Relaxed surfaces of SrFe2P4O14 (P-1)

Miller indices refer to the conventional cell with roughly a = 4.8 Å, b = 7.1 Å, c = 7.8 Å, alpha = 89.8°, beta = 87.6°, gamma = 73.1°. A slab's termination, or an adsorbate's site, needn't be the most stable one. Unless it was free, the lattice is the bulk crystal's, which may come from another functional.

A (112) slab with H2O added as an adsorbate (6 Fe, 2 H, 43 O, 12 P and 3 Sr atoms), relaxed in r2SCAN+U with the first 19 atoms held:
66
Lattice="7.3473 0 0 3.3494 11.6973 0 0 0 24.9939" pbc="T T F"
O 3.743 8.278 5.96
O 6.84 7.365 6.873
P 3.706 8.232 7.417
O 7.238 2.859 7.567
O 3.559 3.207 7.731
O 6.979 0.319 7.935
O 3.543 6.72 7.944
O 1.877 1.329 7.968
P 6.615 8.306 8.018
O 7.349 9.644 8.038
Sr 6.992 5.237 8.06
O 5.07 8.72 8.139
O 2.667 9.114 8.137
O 4.343 0.805 8.167
P 7.659 1.625 8.304
Fe 8.931 10.703 8.309
P 3.299 1.841 8.439
Fe 3.426 4.966 8.444
O 6.889 7.449 9.288
O 1.778 4.817 9.409
O 4.872 4.866 9.746
O 7.569 1.89 9.837
O 3.208 2.13 9.957
O 9.033 10.899 10.294
O 5.144 11.552 10.774
P 1.715 4.957 10.966
O 8.819 8.49 11.11
O 3.675 9.523 11.07
Sr 5.334 1.591 11.22
Fe 1.687 1.744 11.229
P 4.652 5.37 11.206
O 6.188 9.349 11.214
O 3.088 5.684 11.342
O 7.914 5.834 11.325
Fe 7.061 7.609 11.263
P 9.462 9.818 11.307
O 5.312 6.661 11.515
P 5.027 10.243 11.493
O 1.658 3.643 11.674
O 5.018 4.191 12.122
O 7.506 1.428 12.498
O 3.135 1.55 12.677
O 9.299 10.45 12.707
O 4.913 10.432 13.034
O 7.193 7.716 13.298
O 3.029 8.277 13.943
P 7.403 1.681 14.014
Fe 5.166 4.332 14.099
Fe 3.363 10.215 14.136
P 3.024 1.826 14.2
O 3.967 5.91 14.215
O 6.379 2.748 14.288
O 1.47 2.201 14.503
O 6.621 5.518 14.498
O 8.921 6.294 14.534
P 7.382 6.831 14.546
O 3.742 3.113 14.579
O 7.088 0.363 14.729
P 2.996 6.951 14.687
Sr 6.74 9.885 14.656
O 3.385 0.607 14.99
O 7.178 7.716 15.74
O 4.362 9.812 15.748
O 3.2 7.251 16.214
H 3.682 8.098 16.327
H 4.334 10.551 16.368

A (112) slab with H2O added as an adsorbate (6 Fe, 2 H, 43 O, 12 P and 3 Sr atoms), relaxed in r2SCAN+U with the first 19 atoms held:
66
Lattice="7.3473 0 0 3.3494 11.6973 0 0 0 24.9939" pbc="T T F"
O 3.743 8.278 5.96
O 6.84 7.365 6.873
P 3.706 8.232 7.417
O 7.238 2.859 7.567
O 3.559 3.207 7.731
O 6.979 0.319 7.935
O 3.543 6.72 7.944
O 1.877 1.329 7.968
P 6.615 8.306 8.018
O 7.349 9.644 8.038
Sr 6.992 5.237 8.06
O 5.07 8.72 8.139
O 2.667 9.114 8.137
O 4.343 0.805 8.167
P 7.659 1.625 8.304
Fe 8.931 10.703 8.309
P 3.299 1.841 8.439
Fe 3.426 4.966 8.444
O 6.889 7.449 9.288
O 1.786 4.817 9.408
O 7.578 1.88 9.838
O 4.857 4.848 9.766
O 3.205 2.116 9.958
O 9.059 10.896 10.3
O 5.101 11.529 10.91
P 1.7 4.952 10.966
O 8.804 8.464 11.039
Sr 5.362 1.623 11.2
Fe 1.696 1.73 11.247
P 4.642 5.364 11.224
Fe 7.027 7.615 11.246
O 3.663 9.49 11.15
O 7.89 5.83 11.293
P 9.45 9.781 11.287
O 3.075 5.663 11.373
O 6.173 9.367 11.401
O 5.281 6.673 11.51
O 1.628 3.636 11.666
P 4.98 10.237 11.671
O 5.036 4.211 12.157
O 7.512 1.455 12.536
O 3.203 1.582 12.641
O 9.195 10.355 12.709
O 7.205 7.699 13.247
O 4.788 10.414 13.19
P 7.514 1.704 14.059
Fe 5.297 4.311 14.137
O 9.141 6.346 14.118
P 3.11 1.841 14.17
Fe 3.067 10.224 14.237
O 6.862 5.417 14.337
O 3.429 8.289 14.316
O 6.469 2.735 14.396
P 7.582 6.746 14.39
O 1.58 2.29 14.459
Sr 6.958 9.861 14.514
O 3.859 3.106 14.558
O 4.204 5.903 14.58
O 7.322 0.396 14.809
P 3.106 6.892 14.832
O 3.443 0.6 14.934
O 9.123 10.16 15.62
O 7.516 7.538 15.666
H 9.147 11.022 16.057
O 2.773 6.937 16.36
H 9.206 7.282 16.485

A (112) slab with NH3 added as an adsorbate (6 Fe, 3 H, 1 N, 42 O, 12 P and 3 Sr atoms), relaxed in r2SCAN+U with the first 19 atoms held:
67
Lattice="7.3473 0 0 3.3494 11.6973 0 0 0 24.9939" pbc="T T F"
O 3.743 8.278 5.96
O 6.84 7.365 6.873
P 3.706 8.232 7.417
O 7.238 2.859 7.567
O 3.559 3.207 7.731
O 6.979 0.319 7.935
O 3.543 6.72 7.944
O 1.877 1.329 7.968
P 6.615 8.306 8.018
O 7.349 9.644 8.038
Sr 6.992 5.237 8.06
O 5.07 8.72 8.139
O 2.667 9.114 8.137
O 4.343 0.805 8.167
P 7.659 1.625 8.304
Fe 8.931 10.703 8.309
P 3.299 1.841 8.439
Fe 3.426 4.966 8.444
O 6.889 7.449 9.288
O 1.767 4.814 9.395
O 4.899 4.897 9.721
O 7.568 1.888 9.836
O 3.206 2.129 9.956
O 9.039 10.894 10.306
O 5.171 11.531 10.755
P 1.728 4.959 10.953
O 8.818 8.488 11.106
O 3.672 9.525 11.112
Sr 5.324 1.585 11.228
Fe 1.677 1.73 11.225
P 4.661 5.38 11.185
Fe 7.083 7.606 11.241
O 3.101 5.71 11.285
O 7.93 5.835 11.332
O 6.187 9.328 11.296
P 9.453 9.822 11.341
O 5.347 6.649 11.536
P 5.023 10.249 11.522
O 1.687 3.648 11.666
O 4.988 4.177 12.083
O 7.495 1.404 12.471
O 3.103 1.548 12.686
O 9.255 10.42 12.74
O 4.922 10.487 13.046
O 7.331 7.677 13.39
P 7.34 1.66 13.986
Fe 5.058 4.33 14.055
O 3.87 5.882 14.092
O 2.977 8.281 14.124
P 2.957 1.845 14.204
O 6.292 2.723 14.2
Fe 3.449 10.175 14.263
Sr 6.914 10.021 14.443
O 1.4 2.205 14.489
O 6.648 5.43 14.467
O 3.655 3.144 14.58
P 7.427 6.709 14.553
O 7.02 0.36 14.711
O 8.909 6.385 14.94
P 3.129 6.954 14.903
O 3.342 0.645 15.008
O 6.875 7.574 15.795
N 4.59 9.936 15.82
H 5.982 7.305 16.086
O 3.658 7.114 16.277
H 4.347 9.103 16.359
H 4.606 10.737 16.444

A (112) slab with NH3 added as an adsorbate (6 Fe, 3 H, 1 N, 42 O, 12 P and 3 Sr atoms), relaxed in r2SCAN+U with the first 19 atoms held:
67
Lattice="7.3473 0 0 3.3494 11.6973 0 0 0 24.9939" pbc="T T F"
O 3.743 8.278 5.96
O 6.84 7.365 6.873
P 3.706 8.232 7.417
O 7.238 2.859 7.567
O 3.559 3.207 7.731
O 6.979 0.319 7.935
O 3.543 6.72 7.944
O 1.877 1.329 7.968
P 6.615 8.306 8.018
O 7.349 9.644 8.038
Sr 6.992 5.237 8.06
O 5.07 8.72 8.139
O 2.667 9.114 8.137
O 4.343 0.805 8.167
P 7.659 1.625 8.304
Fe 8.931 10.703 8.309
P 3.299 1.841 8.439
Fe 3.426 4.966 8.444
O 6.889 7.449 9.288
O 1.809 4.837 9.448
O 7.569 1.89 9.84
O 4.859 4.842 9.788
O 3.202 2.116 9.959
O 9.035 10.898 10.238
O 5.013 11.545 10.866
P 1.716 4.957 11.007
O 3.641 9.467 11.045
O 8.78 8.486 11.056
Sr 5.37 1.547 11.183
Fe 1.685 1.73 11.244
P 9.447 9.8 11.233
P 4.684 5.327 11.26
O 7.951 5.883 11.346
Fe 7.019 7.644 11.276
O 6.134 9.379 11.269
O 3.116 5.59 11.465
O 5.304 6.644 11.559
P 4.944 10.226 11.59
O 1.587 3.626 11.682
O 5.132 4.183 12.185
O 3.209 1.47 12.57
O 9.248 10.479 12.601
O 7.514 1.494 12.655
O 4.717 10.366 13.104
O 7.156 7.84 13.291
P 3.254 1.687 14.102
Fe 5.599 4.157 14.143
O 7.088 5.429 14.127
P 7.643 1.65 14.178
Fe 2.959 10.309 14.172
O 4.074 2.921 14.424
O 1.755 2.132 14.53
P 7.41 6.882 14.469
O 6.732 2.733 14.7
O 3.604 0.432 14.829
O 9.01 6.987 14.75
O 7.383 0.322 14.899
O 3.658 8.605 14.864
Sr 6.377 9.742 14.903
H 3.673 5.628 15.181
O 8.853 9.487 15.314
N 4.604 5.376 15.509
P 9.692 8.194 15.64
H 5.132 6.234 15.721
O 6.675 7.407 15.673
H 4.457 4.874 16.382
O 2.524 7.759 17.02

A (112) slab with NH3 added as an adsorbate (6 Fe, 3 H, 1 N, 42 O, 12 P and 3 Sr atoms), relaxed in r2SCAN+U with the first 19 atoms held:
67
Lattice="7.3473 0 0 3.3494 11.6973 0 0 0 24.9939" pbc="T T F"
O 3.743 8.278 5.96
O 6.84 7.365 6.873
P 3.706 8.232 7.417
O 7.238 2.859 7.567
O 3.559 3.207 7.731
O 6.979 0.319 7.935
O 3.543 6.72 7.944
O 1.877 1.329 7.968
P 6.615 8.306 8.018
O 7.349 9.644 8.038
Sr 6.992 5.237 8.06
O 5.07 8.72 8.139
O 2.667 9.114 8.137
O 4.343 0.805 8.167
P 7.659 1.625 8.304
Fe 8.931 10.703 8.309
P 3.299 1.841 8.439
Fe 3.426 4.966 8.444
O 6.889 7.449 9.288
O 1.77 4.78 9.379
O 7.572 1.89 9.838
O 4.833 4.86 9.787
O 3.205 2.114 9.961
O 9.079 10.905 10.291
O 5.128 11.535 10.838
P 1.678 4.944 10.932
O 8.821 8.49 11.09
O 3.706 9.478 11.088
Fe 1.679 1.737 11.247
P 4.578 5.428 11.221
O 7.821 5.769 11.236
Fe 7.051 7.579 11.242
Sr 5.351 1.711 11.263
O 3.008 5.745 11.304
O 6.245 9.379 11.282
P 9.49 9.806 11.286
O 5.237 6.731 11.482
P 5.033 10.219 11.542
O 1.667 3.644 11.669
O 4.905 4.289 12.196
O 7.507 1.38 12.506
O 3.123 1.555 12.696
O 9.334 10.432 12.693
O 4.924 10.353 13.095
O 7.197 7.633 13.213
P 7.346 1.643 14.023
Sr 7.233 10.018 14.118
P 2.98 1.805 14.227
Fe 4.915 4.486 14.18
O 2.727 8.356 14.225
Fe 3.414 10.145 14.235
O 6.311 2.699 14.251
O 3.674 5.974 14.289
O 1.423 2.139 14.533
O 3.67 3.098 14.638
O 6.36 5.648 14.613
P 7.191 6.924 14.582
O 7.052 0.294 14.727
O 8.664 6.365 14.824
O 3.369 0.564 14.972
P 2.788 6.993 15.023
O 6.854 8.016 15.573
H 5.23 9.091 15.976
N 4.374 9.658 16.058
O 3.098 7.231 16.447
H 3.745 8.971 16.517
H 4.558 10.444 16.672

A (112) slab (6 Fe, 42 O, 12 P and 3 Sr atoms), relaxed in r2SCAN+U with the first 19 atoms held:
63
Lattice="7.3473 0 0 3.3494 11.6973 0 0 0 24.9939" pbc="T T F"
O 3.743 8.278 5.96
O 6.84 7.365 6.873
P 3.706 8.232 7.417
O 7.238 2.859 7.567
O 3.559 3.207 7.731
O 6.979 0.319 7.935
O 3.543 6.72 7.944
O 1.877 1.329 7.968
P 6.615 8.306 8.018
O 7.349 9.644 8.038
Sr 6.992 5.237 8.06
O 5.07 8.72 8.139
O 2.667 9.114 8.137
O 4.343 0.805 8.167
P 7.659 1.625 8.304
Fe 8.931 10.703 8.309
P 3.299 1.841 8.439
Fe 3.426 4.966 8.444
O 6.889 7.449 9.288
O 1.781 4.801 9.404
O 7.572 1.888 9.838
O 4.835 4.847 9.782
O 3.208 2.12 9.959
O 9.07 10.906 10.31
O 5.117 11.54 10.821
P 1.685 4.944 10.96
O 8.834 8.453 11.023
O 3.692 9.489 11.124
Fe 1.693 1.737 11.246
Sr 5.366 1.738 11.246
P 4.611 5.401 11.229
Fe 7.04 7.585 11.247
O 6.227 9.372 11.218
O 7.853 5.797 11.275
P 9.468 9.772 11.262
O 3.04 5.684 11.366
O 5.245 6.72 11.471
P 5.047 10.227 11.531
O 1.619 3.631 11.671
O 5.008 4.267 12.183
O 7.525 1.353 12.533
O 3.159 1.586 12.655
O 9.245 10.326 12.71
O 4.951 10.369 13.088
O 7.19 7.72 13.205
Fe 3.307 10.207 14.047
P 7.432 1.633 14.052
P 3.072 1.849 14.189
Fe 5.146 4.471 14.183
O 6.387 2.669 14.321
O 4.063 6.061 14.356
O 9.007 6.451 14.359
Sr 7.089 9.935 14.43
O 1.506 2.146 14.523
O 6.728 5.527 14.458
P 7.462 6.865 14.477
O 3.752 3.155 14.558
O 3.182 8.454 14.551
O 7.172 0.268 14.762
O 3.492 0.614 14.926
P 3.024 6.941 15.078
O 7.235 7.808 15.621
O 2.99 6.895 16.535

A (112) slab (6 Fe, 42 O, 12 P and 3 Sr atoms), relaxed in r2SCAN:
63
Lattice="7.3387 0 0 3.356 11.6811 0 0 0 24.9981" pbc="T T F"
O 3.747 8.235 7.202
O 6.871 7.353 8.129
P 3.725 8.209 8.66
O 7.239 2.852 8.821
O 3.582 3.202 8.986
O 6.992 0.31 9.197
O 1.894 1.33 9.213
O 3.569 6.709 9.215
Sr 7.012 5.227 9.33
P 6.632 8.297 9.269
O 7.369 9.633 9.298
O 4.36 0.799 9.415
O 5.087 8.719 9.364
O 2.683 9.1 9.371
P 7.668 1.621 9.557
Fe 8.952 10.683 9.557
P 3.317 1.833 9.69
Fe 3.456 4.951 9.692
O 6.882 7.447 10.547
O 1.821 4.783 10.654
O 4.851 4.835 11.04
O 7.588 1.885 11.091
O 3.221 2.105 11.211
O 9.089 10.884 11.56
O 5.132 11.516 12.074
P 1.712 4.928 12.21
O 8.848 8.428 12.263
O 3.717 9.459 12.369
Fe 1.709 1.726 12.499
Sr 5.378 1.726 12.499
P 4.63 5.386 12.489
O 7.861 5.779 12.502
Fe 7.056 7.566 12.499
O 6.252 9.353 12.496
P 9.483 9.747 12.509
O 3.058 5.673 12.629
O 5.265 6.704 12.736
P 5.062 10.204 12.788
O 1.643 3.617 12.925
O 5.024 4.249 13.438
O 7.536 1.346 13.787
O 3.169 1.566 13.907
O 9.262 10.297 13.958
O 4.953 10.35 14.344
O 7.23 7.686 14.451
P 7.44 1.618 15.308
Fe 3.318 10.181 15.306
P 3.089 1.83 15.441
Fe 5.161 4.45 15.442
O 6.397 2.652 15.583
O 4.091 6.033 15.627
O 9.026 6.413 15.634
O 6.744 5.499 15.7
P 7.481 6.835 15.729
Sr 7.101 9.905 15.668
O 1.524 2.121 15.785
O 3.765 3.142 15.801
O 3.205 8.424 15.783
O 7.175 0.249 16.013
O 3.518 0.599 16.177
P 3.049 6.924 16.338
O 7.242 7.78 16.869
O 3.027 6.897 17.796

A (112) slab with CO added as an adsorbate (1 C, 6 Fe, 43 O, 12 P and 3 Sr atoms), relaxed in r2SCAN with the first 35 atoms held:
65
Lattice="7.3387 0 0 3.356 11.6811 0 0 0 24.9981" pbc="T T F"
O 3.747 8.235 5.952
O 6.871 7.353 6.879
P 3.725 8.209 7.41
O 7.239 2.852 7.571
O 3.582 3.202 7.736
O 6.992 0.31 7.947
O 1.894 1.33 7.963
O 3.569 6.709 7.965
P 6.632 8.297 8.019
O 7.369 9.633 8.048
Sr 7.012 5.227 8.08
O 5.087 8.719 8.114
O 2.683 9.1 8.121
O 4.36 0.799 8.165
P 7.668 1.621 8.307
Fe 8.952 10.683 8.307
P 3.317 1.833 8.44
Fe 3.456 4.951 8.442
O 6.882 7.447 9.297
O 1.821 4.783 9.404
O 7.588 1.885 9.841
O 4.851 4.835 9.79
O 3.221 2.105 9.961
O 9.089 10.884 10.31
O 5.132 11.516 10.824
P 1.712 4.928 10.96
O 8.848 8.428 11.013
O 3.717 9.459 11.119
Fe 1.709 1.726 11.249
Sr 5.378 1.726 11.249
P 4.63 5.386 11.239
Fe 7.056 7.566 11.249
O 6.252 9.353 11.246
O 7.861 5.779 11.252
P 9.483 9.747 11.259
O 3.055 5.677 11.374
O 5.265 6.711 11.469
P 5.063 10.204 11.535
O 1.644 3.615 11.675
O 5.025 4.259 12.195
O 7.522 1.345 12.546
O 3.154 1.529 12.654
O 9.264 10.294 12.711
O 4.955 10.352 13.092
O 7.252 7.727 13.194
P 7.431 1.616 14.064
Fe 3.322 10.196 14.051
P 3.079 1.826 14.181
Fe 5.177 4.475 14.263
O 4.133 6.107 14.282
O 9.066 6.457 14.348
O 6.394 2.65 14.362
O 6.804 5.516 14.393
Sr 7.109 9.922 14.405
O 1.517 2.108 14.54
O 3.737 3.149 14.51
P 7.518 6.858 14.453
O 3.218 8.466 14.613
O 7.163 0.249 14.776
O 3.522 0.611 14.938
P 3.092 6.933 15.06
O 7.273 7.779 15.613
O 3.099 6.785 16.514
C 5.177 4.529 16.579
O 5.219 4.525 17.698

A (112) slab with CO added as an adsorbate (1 C, 6 Fe, 43 O, 12 P and 3 Sr atoms, net moment 2 μB), relaxed in r2SCAN with the first 35 atoms held:
65
Lattice="7.3387 0 0 3.356 11.6811 0 0 0 24.9981" pbc="T T F"
O 3.747 8.235 5.952
O 6.871 7.353 6.879
P 3.725 8.209 7.41
O 7.239 2.852 7.571
O 3.582 3.202 7.736
O 6.992 0.31 7.947
O 1.894 1.33 7.963
O 3.569 6.709 7.965
P 6.632 8.297 8.019
O 7.369 9.633 8.048
Sr 7.012 5.227 8.08
O 5.087 8.719 8.114
O 2.683 9.1 8.121
O 4.36 0.799 8.165
P 7.668 1.621 8.307
Fe 8.952 10.683 8.307
P 3.317 1.833 8.44
Fe 3.456 4.951 8.442
O 6.882 7.447 9.297
O 1.821 4.783 9.404
O 7.588 1.885 9.841
O 4.851 4.835 9.79
O 3.221 2.105 9.961
O 9.089 10.884 10.31
O 5.132 11.516 10.824
P 1.712 4.928 10.96
O 8.848 8.428 11.013
O 3.717 9.459 11.119
Fe 1.709 1.726 11.249
Sr 5.378 1.726 11.249
P 4.63 5.386 11.239
Fe 7.056 7.566 11.249
O 6.252 9.353 11.246
O 7.861 5.779 11.252
P 9.483 9.747 11.259
O 3.06 5.677 11.39
O 5.275 6.689 11.516
P 5.056 10.207 11.568
O 1.655 3.623 11.684
O 5.011 4.248 12.209
O 7.521 1.39 12.523
O 3.174 1.572 12.672
O 9.229 10.29 12.695
O 4.965 10.391 13.1
O 7.248 7.688 13.201
O 3.534 8.171 13.723
P 7.446 1.552 14.051
P 3.074 1.836 14.198
Fe 5.269 4.278 14.198
Fe 3.335 10.029 14.171
O 9.07 6.397 14.347
O 6.391 2.601 14.365
O 6.777 5.46 14.383
P 7.47 6.819 14.443
Sr 7.217 10 14.363
O 1.51 2.123 14.535
O 3.749 3.164 14.549
O 7.192 0.194 14.721
P 3.127 7.043 14.671
O 4.118 5.943 14.817
O 3.523 0.642 14.971
O 7.254 7.698 15.626
C 9.841 9.204 15.773
O 2.854 7.894 16.045
O 9.13 9.837 16.496

A (112) slab with CO added as an adsorbate (1 C, 6 Fe, 43 O, 12 P and 3 Sr atoms), relaxed in r2SCAN with the first 35 atoms held:
65
Lattice="7.3387 0 0 3.356 11.6811 0 0 0 24.9981" pbc="T T F"
O 3.747 8.235 5.952
O 6.871 7.353 6.879
P 3.725 8.209 7.41
O 7.239 2.852 7.571
O 3.582 3.202 7.736
O 6.992 0.31 7.947
O 1.894 1.33 7.963
O 3.569 6.709 7.965
P 6.632 8.297 8.019
O 7.369 9.633 8.048
Sr 7.012 5.227 8.08
O 5.087 8.719 8.114
O 2.683 9.1 8.121
O 4.36 0.799 8.165
P 7.668 1.621 8.307
Fe 8.952 10.683 8.307
P 3.317 1.833 8.44
Fe 3.456 4.951 8.442
O 6.882 7.447 9.297
O 1.821 4.783 9.404
O 7.588 1.885 9.841
O 4.851 4.835 9.79
O 3.221 2.105 9.961
O 9.089 10.884 10.31
O 5.132 11.516 10.824
P 1.712 4.928 10.96
O 8.848 8.428 11.013
O 3.717 9.459 11.119
Fe 1.709 1.726 11.249
Sr 5.378 1.726 11.249
P 4.63 5.386 11.239
Fe 7.056 7.566 11.249
O 6.252 9.353 11.246
O 7.861 5.779 11.252
P 9.483 9.747 11.259
O 3.058 5.679 11.375
O 5.272 6.698 11.497
P 5.055 10.204 11.536
O 1.655 3.618 11.678
O 5.016 4.237 12.181
O 7.527 1.37 12.511
O 3.157 1.536 12.671
O 9.27 10.331 12.696
O 4.949 10.359 13.093
O 7.266 7.644 13.2
P 7.412 1.614 14.032
O 3.101 8.259 13.997
Fe 3.345 10.112 14.091
P 3.055 1.794 14.204
Fe 5.136 4.389 14.183
O 6.381 2.672 14.299
Sr 7.157 9.928 14.285
O 3.983 5.908 14.36
O 1.494 2.108 14.532
O 6.639 5.529 14.51
P 7.418 6.838 14.518
O 3.75 3.089 14.58
O 8.934 6.32 14.553
O 7.112 0.257 14.714
O 3.458 0.558 14.949
P 3.024 6.97 14.904
O 7.16 7.844 15.604
O 3.168 7.357 16.322
C 3.788 9.71 16.338
O 4.071 9.862 17.414

A (112) slab with CO added as an adsorbate (1 C, 6 Fe, 43 O, 12 P and 3 Sr atoms, net moment 0.9 μB), relaxed in r2SCAN with the first 35 atoms held:
65
Lattice="7.3387 0 0 3.356 11.6811 0 0 0 24.9981" pbc="T T F"
O 3.747 8.235 5.952
O 6.871 7.353 6.879
P 3.725 8.209 7.41
O 7.239 2.852 7.571
O 3.582 3.202 7.736
O 6.992 0.31 7.947
O 1.894 1.33 7.963
O 3.569 6.709 7.965
P 6.632 8.297 8.019
O 7.369 9.633 8.048
Sr 7.012 5.227 8.08
O 5.087 8.719 8.114
O 2.683 9.1 8.121
O 4.36 0.799 8.165
P 7.668 1.621 8.307
Fe 8.952 10.683 8.307
P 3.317 1.833 8.44
Fe 3.456 4.951 8.442
O 6.882 7.447 9.297
O 1.821 4.783 9.404
O 7.588 1.885 9.841
O 4.851 4.835 9.79
O 3.221 2.105 9.961
O 9.089 10.884 10.31
O 5.132 11.516 10.824
P 1.712 4.928 10.96
O 8.848 8.428 11.013
O 3.717 9.459 11.119
Fe 1.709 1.726 11.249
Sr 5.378 1.726 11.249
P 4.63 5.386 11.239
Fe 7.056 7.566 11.249
O 6.252 9.353 11.246
O 7.861 5.779 11.252
P 9.483 9.747 11.259
O 3.053 5.7 11.4
O 5.277 6.693 11.548
P 5.046 10.204 11.545
O 1.686 3.626 11.705
O 4.995 4.237 12.185
O 3.274 1.357 12.68
O 7.561 1.517 12.726
O 9.286 10.32 12.7
O 4.921 10.337 13.085
O 7.213 7.633 13.268
O 2.78 7.729 14.011
Fe 3.356 11.118 13.972
Sr 7.171 10.047 14.071
P 3.229 1.67 14.195
P 7.674 2.127 14.164
Fe 5.214 4.286 14.186
O 6.969 3.432 14.329
O 1.857 2.473 14.45
O 4.335 2.633 14.566
O 3.33 5.175 14.57
P 6.991 7.03 14.645
O 5.869 6.046 14.768
P 2.491 6.325 14.833
O 8.342 6.029 14.862
O 3.227 0.429 15.031
O 7.226 0.986 15.084
C 2.995 8.343 15.211
O 3.184 9.508 15.414
O 7.098 8.119 15.661
O 2.89 7.326 16.098

A (112) slab (6 Fe, 42 O, 12 P and 3 Sr atoms), relaxed in r2SCAN with the first 35 atoms held:
63
Lattice="7.3387 0 0 3.356 11.6811 0 0 0 24.9981" pbc="T T F"
O 3.747 8.235 5.952
O 6.871 7.353 6.879
P 3.725 8.209 7.41
O 7.239 2.852 7.571
O 3.582 3.202 7.736
O 6.992 0.31 7.947
O 1.894 1.33 7.963
O 3.569 6.709 7.965
P 6.632 8.297 8.019
O 7.369 9.633 8.048
Sr 7.012 5.227 8.08
O 5.087 8.719 8.114
O 2.683 9.1 8.121
O 4.36 0.799 8.165
P 7.668 1.621 8.307
Fe 8.952 10.683 8.307
P 3.317 1.833 8.44
Fe 3.456 4.951 8.442
O 6.882 7.447 9.297
O 1.821 4.783 9.404
O 7.588 1.885 9.841
O 4.851 4.835 9.79
O 3.221 2.105 9.961
O 9.089 10.884 10.31
O 5.132 11.516 10.824
P 1.712 4.928 10.96
O 8.848 8.428 11.013
O 3.717 9.459 11.119
Fe 1.709 1.726 11.249
Sr 5.378 1.726 11.249
P 4.63 5.386 11.239
Fe 7.056 7.566 11.249
O 6.252 9.353 11.246
O 7.861 5.779 11.252
P 9.483 9.747 11.259
O 3.061 5.67 11.38
O 5.286 6.689 11.495
P 5.054 10.2 11.546
O 1.649 3.62 11.68
O 5.009 4.264 12.222
O 7.531 1.352 12.514
O 3.166 1.57 12.674
O 9.249 10.302 12.709
O 4.951 10.326 13.107
O 7.297 7.687 13.214
O 3.234 7.975 13.173
P 7.415 1.513 14.049
Fe 3.316 9.876 14.049
P 3.064 1.844 14.202
Fe 5.181 4.41 14.22
O 6.365 2.562 14.346
Sr 7.124 9.989 14.366
O 1.495 2.071 14.544
O 3.718 3.188 14.546
O 6.747 5.515 14.471
P 7.442 6.882 14.522
P 3.099 7.224 14.49
O 9.02 6.496 14.634
O 7.177 0.121 14.678
O 4.092 6.091 14.676
O 3.548 0.651 14.964
O 3.159 8.475 15.452
O 7.095 7.83 15.629

A (112) slab (6 Fe, 42 O, 12 P and 3 Sr atoms), relaxed in HSE06+D4 with the first 35 atoms held:
63
Lattice="7.3387 0 0 3.356 11.6811 0 0 0 24.9981" pbc="T T F"
O 3.747 8.235 5.952
O 6.871 7.353 6.879
P 3.725 8.209 7.41
O 7.239 2.852 7.571
O 3.582 3.202 7.736
O 6.992 0.31 7.947
O 1.894 1.33 7.963
O 3.569 6.709 7.965
P 6.632 8.297 8.019
O 7.369 9.633 8.048
Sr 7.012 5.227 8.08
O 5.087 8.719 8.114
O 2.683 9.1 8.121
O 4.36 0.799 8.165
P 7.668 1.621 8.307
Fe 8.952 10.683 8.307
P 3.317 1.833 8.44
Fe 3.456 4.951 8.442
O 6.882 7.447 9.297
O 1.821 4.783 9.404
O 7.588 1.885 9.841
O 4.851 4.835 9.79
O 3.221 2.105 9.961
O 9.089 10.884 10.31
O 5.132 11.516 10.824
P 1.712 4.928 10.96
O 8.848 8.428 11.013
O 3.717 9.459 11.119
Fe 1.709 1.726 11.249
Sr 5.378 1.726 11.249
P 4.63 5.386 11.239
Fe 7.056 7.566 11.249
O 6.252 9.353 11.246
O 7.861 5.779 11.252
P 9.483 9.747 11.259
O 3.061 5.659 11.378
O 5.264 6.7 11.477
P 5.063 10.202 11.527
O 1.637 3.616 11.662
O 5.034 4.253 12.183
O 7.537 1.356 12.523
O 3.177 1.574 12.631
O 9.264 10.293 12.703
O 4.953 10.348 13.079
O 7.214 7.688 13.187
P 7.455 1.617 14.042
Fe 3.324 10.173 14.029
P 3.101 1.826 14.162
Fe 5.162 4.459 14.168
O 6.426 2.657 14.329
O 4.075 6.025 14.314
O 9.02 6.43 14.343
O 6.739 5.509 14.44
Sr 7.082 9.894 14.402
O 1.544 2.111 14.507
O 3.789 3.127 14.526
P 7.482 6.839 14.458
O 3.219 8.421 14.493
O 7.192 0.245 14.73
O 3.532 0.589 14.881
P 3.053 6.92 15.04
O 7.248 7.787 15.592
O 3.035 6.885 16.492

A (112) slab with CO added as an adsorbate (1 C, 6 Fe, 43 O, 12 P and 3 Sr atoms), relaxed in HSE06+D4 with the first 35 atoms held:
65
Lattice="7.3387 0 0 3.356 11.6811 0 0 0 24.9981" pbc="T T F"
O 3.747 8.235 5.952
O 6.871 7.353 6.879
P 3.725 8.209 7.41
O 7.239 2.852 7.571
O 3.582 3.202 7.736
O 6.992 0.31 7.947
O 1.894 1.33 7.963
O 3.569 6.709 7.965
P 6.632 8.297 8.019
O 7.369 9.633 8.048
Sr 7.012 5.227 8.08
O 5.087 8.719 8.114
O 2.683 9.1 8.121
O 4.36 0.799 8.165
P 7.668 1.621 8.307
Fe 8.952 10.683 8.307
P 3.317 1.833 8.44
Fe 3.456 4.951 8.442
O 6.882 7.447 9.297
O 1.821 4.783 9.404
O 7.588 1.885 9.841
O 4.851 4.835 9.79
O 3.221 2.105 9.961
O 9.089 10.884 10.31
O 5.132 11.516 10.824
P 1.712 4.928 10.96
O 8.848 8.428 11.013
O 3.717 9.459 11.119
Fe 1.709 1.726 11.249
Sr 5.378 1.726 11.249
P 4.63 5.386 11.239
Fe 7.056 7.566 11.249
O 6.252 9.353 11.246
O 7.861 5.779 11.252
P 9.483 9.747 11.259
O 3.058 5.664 11.372
O 5.265 6.706 11.463
P 5.063 10.202 11.524
O 1.639 3.615 11.663
O 5.031 4.263 12.192
O 7.524 1.356 12.531
O 3.161 1.538 12.628
O 9.268 10.29 12.705
O 4.954 10.348 13.079
O 7.239 7.729 13.182
P 7.445 1.615 14.049
Fe 3.327 10.187 14.026
P 3.092 1.819 14.154
Fe 5.169 4.485 14.233
O 4.109 6.099 14.235
O 9.051 6.467 14.327
O 6.424 2.654 14.356
O 6.788 5.528 14.384
P 7.51 6.861 14.436
Sr 7.092 9.908 14.393
O 1.536 2.095 14.513
O 3.76 3.128 14.491
O 3.219 8.462 14.579
O 7.178 0.244 14.742
O 3.535 0.594 14.891
P 3.086 6.93 15.023
O 7.263 7.786 15.589
O 3.103 6.782 16.473
C 5.183 4.53 16.566
O 5.246 4.523 17.678
